Relaxed structures: amorphous Zr52Hf37Sc11 oxynitride with 49% N

A learned potential made each cell by melting and quenching, and DFT then relaxed it at 0 K.

A cell of the glass, with its volume free (Hf15N30O31Sc4Zr20), relaxed in r2SCAN+rVV10:
100
Lattice="10.8938 0 0 0 10.8938 0 0 0 10.8938" pbc="T T T"
Zr 2.571 5.426 0.031
O 1.111 0.968 0.124
Hf 0.483 9.895 0.226
O 3.773 1.531 0.329
N 0.634 4.778 0.452
Zr 10.081 6.162 0.51
Zr 5.593 0.648 0.584
Zr 7.975 3.343 0.593
Zr 3.634 8.693 0.728
Sc 8.326 9.915 0.742
N 3.405 3.969 1.034
Zr 6.548 7.044 0.966
N 2.682 7.032 1.277
N 8.445 5.167 1.379
N 6.091 2.576 1.487
O 1.992 9.838 1.648
Zr 2.558 0.967 1.791
O 8.142 8.101 1.823
O 4.267 10.562 1.818
N 10.033 10.2 1.902
O 10.791 7.314 1.998
O 8.833 2.045 2.098
N 5.249 8.205 2.113
O 6.829 10.778 2.121
N 5.826 5.527 2.256
O 0.912 2.132 2.45
Hf 4.491 3.842 2.631
Sc 1.526 6.676 3.162
Zr 10.29 1.001 3.285
Zr 7.216 1.699 3.298
Zr 9.78 8.574 3.342
Zr 7.632 5.262 3.395
N 3.381 2.196 3.512
Zr 5.269 9.905 3.459
Zr 4.749 6.762 3.673
N 3.275 5.122 3.821
Zr 1.645 3.518 4.048
O 0.497 5.204 4.208
N 7.382 3.504 4.39
O 8.85 6.549 4.4
N 0.407 7.77 4.539
O 5.756 0.775 4.567
N 3.485 10.245 4.562
N 0.053 10.434 4.555
N 8.456 0.958 4.849
O 0 2.462 4.88
N 6.277 5.979 4.919
N 3.146 7.562 4.944
O 5.761 8.538 4.854
O 8.489 9.033 5.001
Zr 1.638 9.303 5.235
Hf 3.749 1.238 5.292
Sc 8.998 2.821 5.667
Hf 10.422 6.262 5.798
Hf 7.365 7.513 5.833
N 2.2 3.689 6.054
Hf 2.817 5.837 6.088
Zr 6.205 4.23 6.19
Hf 9.616 10.36 6.163
O 5.057 2.463 6.313
Hf 4.317 8.735 6.436
Hf 6.698 0.986 6.479
N 9.934 4.325 6.888
N 4.447 4.943 6.952
O 8.958 7.105 7.031
O 2.664 1.404 7.128
Zr 0.598 2.887 7.126
O 1.101 6.436 7.067
N 2.538 9.666 7.156
O 10.186 1.225 7.302
N 7.604 2.675 7.287
N 10.749 9.039 7.344
N 5.083 10.647 7.316
N 6.101 7.982 7.492
N 7.914 10.51 7.595
O 6.954 5.421 7.666
Hf 3.495 3.289 7.81
N 3.47 7.259 7.776
Zr 1.643 8.221 8.291
Hf 8.531 4.407 8.466
Hf 5.128 6.316 8.459
Hf 3.457 0.103 8.56
Zr 6.397 9.573 8.727
Zr 9.418 8.241 8.811
N 1.581 3.262 8.902
Hf 8.898 0.94 8.976
O 4.542 2.002 8.977
O 3.962 4.748 9.431
O 9.164 6.123 9.511
N 9.425 2.872 9.878
O 2.327 9.524 9.86
N 9.71 10.274 9.945
O 6.802 4.041 9.998
O 0.167 7.915 10.051
O 7.623 8.509 10.099
O 4.865 10.089 10.067
O 7.288 0.561 10.294
O 5.082 7.176 10.385
Hf 0.512 2.889 10.54
Sc 4.893 3.329 10.513

A cell of the glass, with its volume free (Hf14N30O31Sc4Zr21), relaxed in r2SCAN+rVV10:
100
Lattice="10.815 0 0 0 10.815 0 0 0 10.815" pbc="T T T"
O 5.849 0.366 0.046
O 4.275 3.458 0.19
O 1.87 4.237 0.289
O 0.604 1.867 0.434
N 0.413 10.025 0.544
N 10.007 7.68 0.601
O 7.435 5.731 0.746
N 10.187 4.898 0.807
O 8.483 0.168 0.89
N 2.044 7.052 0.986
N 4.841 6.202 1.213
O 7.146 8.448 1.208
Zr 2.486 2.401 1.298
O 6.89 2.697 1.337
N 4.361 9.356 1.547
Sc 8.574 3.946 1.69
Sc 6.47 10.25 1.732
Hf 10.493 0.723 1.878
Hf 5.339 3.669 1.952
Zr 0.928 5.419 1.952
Zr 0.595 8.632 2.065
Hf 3.722 7.544 2.41
O 9.457 2.358 2.649
N 1.712 0.936 2.738
Zr 6.916 6.702 2.707
N 4.154 2.194 2.765
O 1.644 3.774 2.875
Zr 3.552 10.676 3.005
N 10.347 9.967 3.245
N 8.653 5.692 3.422
O 0.399 6.891 3.444
N 6.14 4.817 3.467
N 2.29 8.969 3.582
N 5.733 10.668 3.642
O 2.946 6.132 3.78
O 7.856 8.354 3.86
N 5.321 7.516 3.966
Zr 2.404 2.571 4.376
Hf 9.468 7.34 4.465
Sc 9.284 1.954 4.616
Hf 1.003 10.45 4.65
Hf 5.402 1.539 4.829
O 0.47 1.666 4.859
Hf 4.688 5.488 4.895
N 7.222 2.483 5.03
Zr 6.322 9.126 4.981
N 3.219 0.64 5.095
O 4.219 3.449 5.141
Zr 7.748 4.604 5.06
Hf 1.959 7.312 5.208
O 0.08 8.59 5.579
O 1.741 3.37 6.123
N 8.766 6.357 6.09
N 9.264 0.672 6.289
N 9.338 3.434 6.294
O 0.787 5.977 6.267
N 6.171 0.3 6.362
N 6.257 5.331 6.37
N 3.448 6.264 6.413
O 2.858 8.746 6.45
O 7.977 8.906 6.608
O 5.62 8.278 6.947
N 0.932 10.769 6.889
Zr 7.676 1.731 7.001
Zr 0.332 2.064 7.031
Zr 9.895 9.749 7.081
Zr 3.008 10.728 7.056
Zr 9.985 5.193 7.282
Zr 2.347 4.848 7.39
Zr 7.342 7.04 7.441
Hf 3.784 7.659 8.026
Zr 6.306 9.96 8.145
O 2.354 1.644 8.208
Hf 5.97 4.489 8.207
O 0.561 3.959 8.307
O 3.931 3.919 8.378
N 4.554 0.17 8.496
O 8.054 5.264 8.545
N 6.375 2.523 8.749
O 7.944 0.164 8.827
O 10.455 1.552 8.908
O 10.484 6.468 8.923
N 2.427 6.391 8.993
O 10.423 9.355 9.027
N 5.238 6.143 9.12
Hf 4.132 2.03 9.244
N 2.436 9.235 9.206
N 7.829 7.871 9.401
O 5.158 8.66 9.488
Zr 1.067 0.271 9.664
Zr 1.068 7.753 9.892
Sc 10.785 3.387 10.179
Zr 7.458 1.655 10.353
Hf 9.075 6.144 10.355
Hf 3.975 10.041 10.434
O 8.807 3.119 10.511
Zr 3.49 5.457 10.541
Hf 6.141 7.245 10.602
Zr 9.014 9.254 10.603
N 2.975 0.983 10.681

A cell of the glass, with its volume free (Hf14N29O30Sc5Zr19), relaxed in r2SCAN+rVV10:
97
Lattice="10.9197 0 0 0 10.9197 0 0 0 10.9197" pbc="T T T"
O 5.895 7.359 0.048
O 8.295 9.891 0.033
Hf 2.898 2.698 0.111
O 1.334 4.324 0.107
N 0.939 1.507 0.246
Zr 2.62 5.948 0.24
O 9.377 4.914 0.323
Zr 9.81 0.303 0.64
N 4.677 1.65 0.639
Hf 5.51 5.389 0.709
Zr 10.729 3.265 0.959
Hf 1.276 8.769 0.958
N 6.844 3.88 1.106
N 3.169 7.922 1.202
Hf 7.29 8.515 1.192
O 2.448 10.497 1.378
N 5.894 9.592 1.938
N 3.839 5.373 2.032
N 10.876 10.047 2.069
O 2.349 2.657 2.245
Zr 8.335 4.884 2.174
O 7.199 6.542 2.232
Hf 5.833 2.115 2.251
O 10.356 1.737 2.443
Zr 1.297 0.808 2.513
Sc 4.05 9.881 2.477
O 0.959 7.426 2.616
O 7.559 1.211 2.772
N 10.32 4.438 2.806
Sc 3.061 7.094 3.046
N 8.137 8.963 3.035
N 4.919 0.597 3.524
Zr 3.245 3.957 3.503
N 5.148 3.312 3.793
Hf 0.14 5.997 3.785
Hf 10.027 9.345 3.778
Sc 8.984 2.06 3.932
O 7.821 3.87 3.88
Zr 6.794 10.407 3.858
Hf 7.392 7.324 4.26
N 9.512 7.254 4.304
N 3.455 8.714 4.32
O 1.18 0.317 4.425
O 2.124 5.543 4.358
O 5.533 6.29 4.466
O 9.113 0.052 4.594
Zr 6.328 4.484 5.175
Hf 4.73 1.592 5.302
N 6.359 8.733 5.298
O 3.014 3.056 5.416
Zr 2.233 9.851 5.58
N 0.007 9.217 5.805
O 0.015 5.772 5.893
Zr 4.595 7.574 5.907
N 6.387 0.441 5.988
N 8.976 2.319 6.086
N 7.813 5.784 6.134
N 3.354 0.461 6.314
Hf 9.937 7.553 6.344
Sc 10.125 0.298 6.462
O 5.879 3.086 6.536
Zr 1.931 4.888 6.528
O 4.007 5.67 6.506
Zr 9.734 4.145 6.702
N 0.67 3.279 6.754
O 2.754 8.268 6.925
Zr 7.423 1.667 7.212
Zr 2.284 2.011 7.241
Hf 6.695 9.614 7.233
O 8.292 8.232 7.385
O 0.857 0.506 7.8
N 8.536 10.771 7.803
O 3.062 3.805 7.95
N 5.63 7.589 7.889
O 1.154 5.804 8.232
Zr 7.45 6.411 8.159
O 10.594 7.775 8.32
N 9.009 4.677 8.541
Zr 4.434 5.154 8.556
Zr 1.742 7.761 8.601
N 5.653 10.117 9.027
O 6.671 2.235 9.117
Zr 9.22 9.202 9.204
N 3.15 1.515 9.275
O 6.36 5.143 9.441
N 3.415 6.749 9.367
Hf 1.555 0.181 9.674
Hf 5.115 1.057 9.69
Sc 10.298 5.99 9.659
Hf 4.692 8.41 9.712
O 2.672 9.337 9.687
O 8.583 7.272 9.822
Zr 7.959 3.588 10.135
N 10.881 9.87 10.241
N 4.036 4.408 10.502
O 0.887 7.136 10.635
N 9.185 2.213 10.919

A cell of the glass, with its volume free (Hf14N30O31Sc4Zr21), relaxed in r2SCAN+rVV10:
100
Lattice="10.8321 0 0 0 10.8321 0 0 0 10.8321" pbc="T T T"
O 4.378 4.614 0.367
N 8.571 8.454 0.382
Zr 6.334 4.775 0.506
Sc 9.648 6.64 0.518
O 8.843 0.53 0.646
Zr 0.413 3.592 0.696
Hf 2.109 0.796 0.766
N 0.549 10.282 0.853
O 6.839 2.609 1.118
Zr 2.851 5.896 1.068
O 0.768 7.072 1.146
Hf 4.778 9.189 1.051
N 6.005 7.491 1.411
N 9.688 4.844 1.819
Zr 5.194 1.441 1.886
N 0.892 2.046 2.048
N 3.328 8.004 1.982
N 1.506 4.743 2.067
N 6.215 10.389 2.24
O 3.486 10.756 2.151
Zr 10.24 0.525 2.279
Zr 7.652 8.561 2.32
O 3.777 2.695 2.482
N 6.525 4.823 2.648
Zr 8.356 3.878 2.928
Hf 0.272 6.112 2.992
O 9.379 7.41 2.956
O 3.778 5.289 3.121
O 8.837 1.88 3.242
Zr 5.042 6.913 3.201
N 8.86 10.009 3.379
Hf 2.543 9.429 3.537
Zr 1.975 3.392 3.619
O 5.984 2.002 3.841
O 1.079 7.877 3.818
Zr 7.423 0.444 4.019
Zr 5.037 3.953 4.04
N 0.64 10.566 4.012
N 6.514 7.964 4.257
Hf 10.184 8.84 4.424
N 1.169 5.291 4.644
O 3.679 7.919 4.639
O 8.825 4.512 4.86
N 3.52 2.962 5.124
N 3.596 10.512 5.063
N 0.717 2.782 5.201
O 5.522 5.537 5.301
Zr 10.61 1.008 5.484
Hf 4.831 1.329 5.745
Zr 7.412 6.648 5.743
Sc 2.067 6.884 5.697
O 9.229 7.475 5.71
Zr 5.184 8.945 5.722
O 8.531 1.378 5.851
N 6.407 10.681 5.854
Hf 10.763 4.566 6.099
O 5.894 3.116 6.316
Sc 7.857 3.361 6.269
O 1.206 8.775 6.262
O 9.678 9.925 6.256
Hf 2.375 2.659 6.83
Hf 2.464 10.325 6.769
O 6.22 7.72 7.033
N 0.426 6.374 7.097
N 0.988 0.98 7.18
N 7.493 5.199 7.297
N 3.373 6.22 7.301
Hf 5.244 4.975 7.385
Zr 7.988 10.637 7.374
N 3.763 1.152 7.482
O 9.442 3.338 7.481
Zr 10.372 8.213 7.481
N 4.005 9.331 7.628
N 1.063 3.858 7.81
O 3.876 3.726 8.209
N 8.471 8.928 8.502
Hf 1.62 5.696 8.63
Hf 0.034 2.177 8.709
Zr 4.195 7.566 8.69
O 9.291 0.721 8.83
O 6.683 0.748 8.867
Zr 8.712 4.691 9
Zr 4.703 0.016 9.052
O 5.648 6.162 9.145
N 0.353 8.817 9.273
O 6.961 3.634 9.627
O 10.348 5.838 9.626
Zr 7.136 7.827 9.729
N 5.543 9.062 9.906
Sc 3.406 3.199 10.014
N 2.752 7.028 9.999
N 1.553 2.073 10.107
N 9.57 3.083 10.174
Hf 9.634 9.876 10.176
Hf 7.89 1.867 10.267
O 1.909 4.6 10.408
O 7.875 5.929 10.518
O 3.133 10.021 10.466
O 4.365 1.444 10.743
Zr 1.626 8.596 10.819

A cell of the glass, with its volume free (Hf15N30O31Sc4Zr20), relaxed in r2SCAN+rVV10:
100
Lattice="10.97 0 0 0 10.97 0 0 0 10.97" pbc="T T T"
O 2.371 2.09 0.149
Zr 5.612 6.51 0.057
N 2.984 10.406 0.528
O 9.446 2.959 0.742
O 5.771 10.708 0.706
Zr 7.632 9.51 0.802
O 6.601 2.858 0.935
N 3.747 7.229 0.877
Hf 10.534 6.806 1.065
Zr 2.219 8.587 1.217
N 8.871 5.459 1.546
Hf 9.579 1.025 1.568
O 8.985 8.022 1.711
Hf 1.775 1.09 1.805
N 0.675 2.802 1.938
N 6.024 5.773 1.944
O 0.571 5.402 2.1
O 3.59 3.76 2.168
Zr 5.537 3.818 2.295
Zr 4.521 10.432 2.381
N 0.627 8.09 2.475
N 8.48 10.478 2.508
Hf 9.974 4.005 2.587
N 6.25 8.563 2.64
O 0.294 0.068 2.853
Hf 4.559 7.126 2.906
Zr 7.816 6.752 2.952
N 3.315 8.864 3.106
Sc 10.049 9.288 3.098
O 9.085 2.241 3.25
N 3.182 0.878 3.275
Hf 2.004 4.334 3.271
O 5.819 0.277 3.706
N 2.949 6.128 3.983
Zr 7.221 9.773 4.104
O 5.9 3.397 4.228
O 8.623 5.257 4.193
Zr 1.764 7.88 4.213
O 0.154 4.018 4.29
O 5.988 6.443 4.491
N 8.856 8.184 4.451
Sc 4.821 1.639 4.808
Zr 1.794 0.147 4.852
Zr 9.485 1.693 5.141
O 2.69 3.83 5.231
O 8.524 10.928 5.334
Sc 7.13 4.611 5.369
O 0.538 6.624 5.356
N 0.491 1.478 5.623
N 0.928 9.303 5.635
Sc 10.179 5.032 5.69
O 6.333 9.106 5.995
N 3.187 1.017 6.137
N 8.748 3.391 6.126
O 3.297 7.841 6.061
Zr 10.038 8.197 6.141
Hf 2.498 5.722 6.182
Zr 5.491 7.234 6.251
N 6.05 1.208 6.429
Hf 1.826 2.561 6.673
O 0.873 4.461 6.978
O 4.288 5.631 7.046
N 6.866 5.99 7.08
Zr 7.297 10.695 7.169
N 9.722 6.449 7.363
Zr 2.266 8.723 7.637
O 8.735 8.965 7.563
Hf 4.569 1.121 7.802
O 4.223 3.186 7.914
N 8.987 0.757 8.018
Hf 8.694 2.723 8.06
N 1.695 6.815 8.078
Hf 5.768 4.719 8.406
O 3.344 10.439 8.492
N 1.744 2.13 8.707
Hf 0.12 5.459 8.661
Zr 8.369 7.211 8.728
O 0.714 9.868 8.762
N 6.057 10.77 8.839
O 3.854 8.055 9.045
N 7.029 3.116 9.133
N 9.958 3.731 9.28
Hf 9.763 10.523 9.486
Zr 1.878 0.354 9.748
N 7.09 5.811 9.745
Hf 3.276 3.282 9.763
O 4.548 1.604 9.927
Zr 2.729 6.423 9.945
N 4.422 5.097 9.976
Zr 4.744 9.729 10.003
N 1.586 4.641 10.08
O 9.746 6.234 10.097
O 8.928 8.807 10.162
Zr 6.593 1.443 10.404
O 6.256 8.377 10.5
Hf 0.408 2.925 10.683
Zr 8.413 4.505 10.668
O 1.123 7.482 10.83
N 8.348 0.361 10.928
N 0.099 0.66 10.917

A cell of the glass, with its volume free (Hf15N31O33Sc5Zr21), relaxed in r2SCAN+rVV10:
105
Lattice="11.0842 0 0 0 11.0842 0 0 0 11.0842" pbc="T T T"
N 5.868 7.582 0.04
N 5.24 10.484 0.185
N 10.291 4.014 0.506
N 8.684 9.035 0.526
Zr 8.121 4.227 0.617
O 2.728 9.344 0.923
Sc 1.78 0.048 1.043
O 8.061 1.272 1.02
Zr 4.572 6.222 1.068
O 1.9 2.144 1.321
Zr 7.692 7.358 1.303
N 10.846 11.055 1.296
Hf 10.983 2.215 1.372
N 2.361 6.295 1.393
O 5.444 1.621 1.656
O 6.488 5.549 1.708
Sc 10.997 5.823 1.678
Zr 4.684 10.056 2.13
O 0.129 7.79 2.298
O 4.176 4.436 2.391
Zr 3.639 2.173 2.521
O 7.557 3.36 2.455
Hf 2.164 7.982 2.451
Hf 10.056 9.519 2.477
O 9.095 5.59 2.648
N 4.413 8.072 2.678
N 3.104 0.153 2.901
Hf 7.237 1.305 2.982
O 0.771 4.55 3.09
N 8.197 8.125 3.24
N 8.732 10.876 3.329
N 10.593 2.153 3.385
Hf 6.031 4.479 3.438
O 6.087 10.727 3.437
Sc 9.18 3.624 3.766
Zr 2.581 5.056 3.757
O 5.566 2.509 3.99
O 2.521 7.008 4.203
N 0.4 9.881 4.154
N 2.814 2.752 4.299
O 6.165 6.453 4.421
Hf 8.45 6.475 4.484
Zr 7.508 9.567 4.497
N 8.204 1.922 4.809
Zr 4.499 7.832 4.84
Zr 9.843 0.611 4.874
Zr 0.769 3.017 4.916
O 7.539 4.518 4.86
Zr 2.271 11.034 4.877
O 4.514 4.766 5.026
N 10.233 6.875 5.226
N 3.293 9.386 5.615
Hf 4.445 2.726 5.722
N 10.039 3.877 5.669
N 6.002 8.922 5.736
O 0.708 1.151 5.783
N 1.569 4.794 5.75
Hf 10.913 8.704 5.77
N 9.126 9.756 5.951
N 3.764 0.942 6.31
Zr 6.01 5.542 6.4
Zr 8.377 2.939 6.605
O 7.861 6.358 6.592
Zr 10.826 5.598 6.731
O 1.217 7.278 6.823
Zr 5.03 10.358 6.858
O 6.351 3.524 6.99
N 4.235 6.802 7.018
O 6.739 0.256 7.106
O 9.429 1.139 7.22
O 0.898 9.926 7.173
Hf 2.71 5.237 7.315
Hf 2.468 8.637 7.403
N 3.771 3.529 7.59
Zr 8.277 10.208 7.801
O 10.048 7.023 8.235
O 3.329 10.468 8.196
Zr 0.008 0.57 8.26
N 9.368 4.29 8.283
Zr 3.117 1.555 8.386
O 1.207 2.274 8.379
O 6.258 5.71 8.531
Zr 8.344 6.063 8.619
N 1.26 5.111 8.792
O 5.31 9.162 8.791
O 7.936 8.403 8.855
Hf 4.9 7.134 9.109
Zr 5.225 3.838 9.219
N 10.018 10.138 9.155
N 2.88 7.958 9.405
Zr 10.894 3.625 9.498
N 4.615 1.926 9.695
O 7.503 0.094 9.76
Sc 9.883 8.209 9.933
N 10.478 1.645 10.15
Hf 3.629 9.85 10.129
O 2.239 0.248 10.188
N 4.067 5.488 10.205
Hf 1.944 6.359 10.299
Sc 6.741 9.32 10.337
N 6.891 3.37 10.398
O 8.438 6.149 10.808
Hf 9.338 0.11 10.877
Hf 6.22 1.353 10.868
O 0.126 6.937 10.884
